Relaxed structures from a DFT study of La on Al's site in a stack of amorphous Al2O3 between TiN(001) electrodes with 5.2 more O per nm²

They can include metastable forms and reference structures, such as a clean host or a free molecule. Learned potentials proposed many of the starting structures, and made any amorphous part.

A periodic cell (Al68N65O114Ti65), relaxed in r2SCAN:
312
Lattice="10.79 0 0 0 10.79 0 0.1492 -0.0123 27.499" pbc="T T T"
N 0.956 0.547 0.144
N 9.292 2.179 0.146
Ti 8.804 4.153 0.07
N 0.15 4.616 0.135
Ti 2.294 5.042 0.089
N 4.292 5.504 0.074
N 8.467 6.36 0.133
Ti 10.604 6.853 0.113
Ti 8.058 8.495 0.087
N 7.602 10.465 0.144
N 5.132 1.318 0.159
N 2.655 2.981 0.159
N 6.779 3.827 0.156
N 1.829 7.167 0.237
N 5.912 7.956 0.194
N 10.104 8.848 0.192
N 3.474 9.6 0.205
N 9.69 0.105 2.208
Ti 0.97 0.538 2.247
N 3.056 0.918 2.216
Ti 5.125 1.34 2.223
N 7.196 1.751 2.201
Ti 9.283 2.136 2.23
N 0.571 2.58 2.194
Ti 2.671 2.978 2.238
N 4.71 3.41 2.229
Ti 6.749 3.801 2.225
N 8.855 4.239 2.151
Ti 0.163 4.612 2.216
N 2.231 5.065 2.205
N 6.365 5.905 2.173
Ti 8.432 6.335 2.212
N 10.53 6.741 2.205
Ti 5.896 7.982 2.228
N 8.023 8.408 2.192
N 1.398 9.24 2.235
Ti 3.47 9.63 2.243
N 5.536 10.053 2.217
Ti 7.607 10.488 2.245
Ti 4.309 5.485 2.262
Ti 1.855 7.169 2.275
N 3.883 7.558 2.264
Ti 10.12 8.87 2.276
Ti 9.687 0.101 4.343
N 0.976 0.508 4.34
N 5.132 1.337 4.342
Ti 7.201 1.755 4.338
N 9.277 2.168 4.336
N 2.643 2.996 4.346
N 6.785 3.827 4.339
Ti 8.863 4.248 4.303
N 0.148 4.66 4.335
Ti 2.226 5.07 4.337
Ti 6.376 5.896 4.33
N 8.446 6.319 4.337
Ti 10.517 6.732 4.314
Ti 8.028 8.392 4.318
N 3.466 9.635 4.349
N 7.618 10.473 4.347
Ti 3.061 0.918 4.368
Ti 0.565 2.586 4.361
Ti 4.718 3.407 4.361
N 4.301 5.483 4.372
N 1.808 7.148 4.366
Ti 3.882 7.562 4.403
N 5.957 7.975 4.351
N 10.106 8.814 4.363
Ti 1.391 9.222 4.354
Ti 5.545 10.054 4.365
Ti 0.959 0.489 6.439
Ti 5.149 1.349 6.445
Ti 0.127 4.678 6.436
Ti 8.462 6.332 6.447
Ti 3.47 9.631 6.441
N 9.693 0.093 6.474
N 3.056 0.918 6.495
N 7.211 1.752 6.471
Ti 9.273 2.161 6.451
N 0.563 2.588 6.497
Ti 2.644 2.998 6.458
N 4.717 3.41 6.504
Ti 6.797 3.834 6.459
N 8.867 4.248 6.464
N 2.219 5.073 6.511
Ti 4.317 5.472 6.495
N 6.384 5.902 6.506
N 10.506 6.736 6.465
Ti 1.762 7.15 6.476
N 3.89 7.556 6.527
Ti 5.993 7.969 6.457
N 8.033 8.394 6.498
Ti 10.088 8.803 6.474
N 1.385 9.22 6.486
N 5.55 10.051 6.495
Ti 7.637 10.466 6.456
N 0.999 0.511 8.494
N 5.128 1.339 8.515
N 9.299 2.173 8.496
N 2.628 2.977 8.502
N 6.795 3.829 8.498
N 0.146 4.687 8.549
N 8.423 6.338 8.541
N 1.76 7.132 8.496
N 5.987 7.977 8.534
N 10.075 8.811 8.539
N 3.48 9.625 8.514
N 7.629 10.448 8.522
N 4.342 5.477 8.6
Ti 3.928 7.623 8.649
Ti 3.044 0.887 8.665
Ti 0.591 2.558 8.677
Ti 2.107 5.103 8.714
Ti 5.545 10.066 8.721
Ti 7.222 1.748 8.809
Ti 4.704 3.336 8.811
Ti 8.87 4.23 8.778
Ti 6.476 5.876 8.803
Ti 1.388 9.203 8.799
Ti 9.737 0.107 8.877
Ti 7.978 8.454 8.86
Ti 10.423 6.786 8.982
O 7.208 1.7 10.516
O 8.842 4.225 10.539
O 2.432 5.185 10.53
O 3.888 7.316 10.539
O 1.534 9.028 10.515
O 9.955 0.172 10.565
O 3.087 0.902 10.579
O 0.61 2.603 10.606
O 4.589 3.573 10.6
O 5.524 9.999 10.559
Al 4.293 5.517 10.68
O 6.277 5.708 10.69
O 10.136 6.952 10.712
O 7.886 8.583 10.805
Al 10.048 3.417 11.483
Al 2.614 8.124 11.529
Al 1.983 1.876 11.643
Al 4.369 0.139 11.685
Al 9.26 8.036 11.811
Al 6.827 9.719 11.902
Al 1.78 5.048 12.227
Al 7.302 1.566 12.277
Al 6.427 4.944 12.332
O 3.585 9.385 12.337
Al 10.055 0.132 12.374
O 2.543 3.409 12.354
O 9.125 2.251 12.459
O 0.08 4.602 12.46
O 4.614 5.221 12.488
O 1.963 6.83 12.525
O 8.234 10.704 12.464
O 5.936 0.37 12.618
O 6.348 3.184 12.65
Al 4.377 3.267 12.587
O 10.422 9.15 12.558
O 1.006 0.853 12.677
O 3.928 1.488 12.828
O 6.068 8.571 13.187
O 8.618 7.772 13.497
Al 4.401 8.719 13.747
O 6.582 5.698 14.047
Al 9.405 2.445 14.211
O 1.859 5.01 14.223
Al 10.445 8.397 14.167
O 10.047 0.604 14.283
O 8.998 4.22 14.302
Al 10.768 4.709 14.319
O 3.843 7.144 14.343
O 4.23 3.804 14.423
Al 4.721 5.542 14.447
O 10.704 6.611 14.434
Al 1.952 6.866 14.409
O 1.489 8.631 14.443
Al 0.993 1.14 14.48
Al 7.217 8.201 14.469
Al 4.133 0.979 14.561
O 0.342 2.863 14.578
O 2.609 1.774 14.851
Al 2.531 3.502 14.914
O 3.9 9.999 14.911
O 8.053 1.663 15.043
Al 7.858 5.125 15.238
O 7.372 9.807 15.311
Al 8.848 10.766 15.43
O 9.841 9.148 15.668
Al 2.333 9.503 15.682
O 5.226 1.49 15.846
O 1.312 0.086 15.939
Al 6.754 2.305 15.95
O 6.268 7.793 16.044
O 6.964 4.009 16.242
O 8.687 6.358 16.247
Al 10.564 6.505 16.249
O 1.59 6.753 16.199
O 10.667 4.755 16.311
O 4.555 5.563 16.32
O 2.307 3.649 16.727
Al 6.896 9.298 16.936
Al 5.568 6.658 17.198
O 8.899 0.138 17.254
O 2.756 8.773 17.26
O 10.824 1.985 17.412
Al 0.625 3.648 17.395
Al 3.621 4.561 17.478
Al 9.854 9.3 17.486
Al 1.39 0.768 17.608
O 6.913 1.925 17.694
O 10.587 7.588 17.745
O 3.277 0.898 17.795
Al 5.132 1.339 17.759
Al 1.791 7.284 17.841
O 5.59 10.148 17.781
O 8.16 8.517 17.918
Al 8.347 6.742 17.969
Al 6.877 3.821 18.142
O 6.832 5.823 18.111
Al 9.144 1.668 18.228
O 4.846 3.435 18.151
Al 4.124 9.214 18.239
O 0.478 10.133 18.244
O 8.743 3.466 18.366
O 2.671 5.76 18.377
O 4.857 7.601 18.5
O 0.435 3.929 19.197
O 9.311 6.155 19.384
O 1.485 1.207 19.547
Al 3.285 1.083 19.6
O 5.12 1.174 19.631
Al 9.528 4.39 19.639
O 1.463 7.421 19.629
O 3.724 9.946 19.797
O 6.633 3.817 19.893
O 9.556 1.096 19.987
Al 10.523 7.463 19.967
Al 0.393 10.594 19.957
O 4.41 5.36 20.125
Al 4.853 3.59 20.18
Al 2.768 6.183 20.165
Al 5.252 6.952 20.23
O 9.906 9.198 20.156
O 3.227 2.784 20.271
Al 5.645 10.342 20.338
Al 1.551 3.288 20.49
O 6.223 8.577 20.489
O 1.818 5.002 21.127
O 3.69 7.559 21.058
O 7.141 0.2 21.246
O 8.953 3.806 21.231
Al 8.78 10.193 21.225
O 6.644 6.221 21.297
O 1.536 9.997 21.272
Al 6.984 4.37 21.532
Al 3.258 9.262 21.507
Al 9.71 2.107 21.701
O 10.583 6.806 21.674
O 0.616 2.662 21.864
Al 7.008 7.834 21.893
O 5.434 3.426 21.957
O 4.815 10.217 21.951
O 8.505 8.676 22.216
O 9.965 0.284 22.275
Al 0.914 5.667 22.448
Al 6.008 0.463 22.741
Al 0.769 10.382 22.852
Al 9.812 7.741 22.979
O 7.337 4.611 23.285
O 9.052 2.433 23.412
O 2.892 9.487 23.376
O 4.702 1.428 23.498
O 1.992 6.604 23.473
O 0.329 8.785 23.527
O 1.662 0.993 23.551
Al 4.571 3.345 23.564
O 2.791 3.707 23.586
O 0.134 4.529 23.624
O 6.396 7.738 23.555
Al 1.27 2.783 23.65
Al 9.025 4.304 23.737
O 4.747 5.276 23.797
O 9 6.414 23.788
O 7.315 10.653 23.833
Al 3.296 0.388 24.001
Al 6.329 5.941 23.983
Al 2.016 8.208 24.312
Al 3.15 5.587 24.409
Al 8.52 1.091 24.488
Al 6.949 9.055 24.663
O 4.875 3.331 25.434
O 3.534 7.295 25.356
O 9.709 0.249 25.475
O 0.694 2.878 25.466
O 7.432 1.845 25.626
O 9.199 4.505 25.568
Al 0.313 4.757 25.554
O 6.905 6.008 25.641
Al 8.738 6.473 25.572
O 8.227 8.297 25.635
O 5.631 9.691 25.613
O 3.261 0.726 25.689
O 2.098 5.087 25.736
O 1.589 9.119 25.738
O 10.621 6.552 25.778
Ti 4.878 3.371 27.144
Ti 3.91 7.529 27.121
Ti 9.843 0.111 27.238
Ti 0.741 2.512 27.302
Ti 3.228 0.912 27.397
Ti 7.31 1.719 27.358
Ti 1.539 9.27 27.449
Ti 5.625 9.981 27.362
Ti 6.449 5.926 27.491
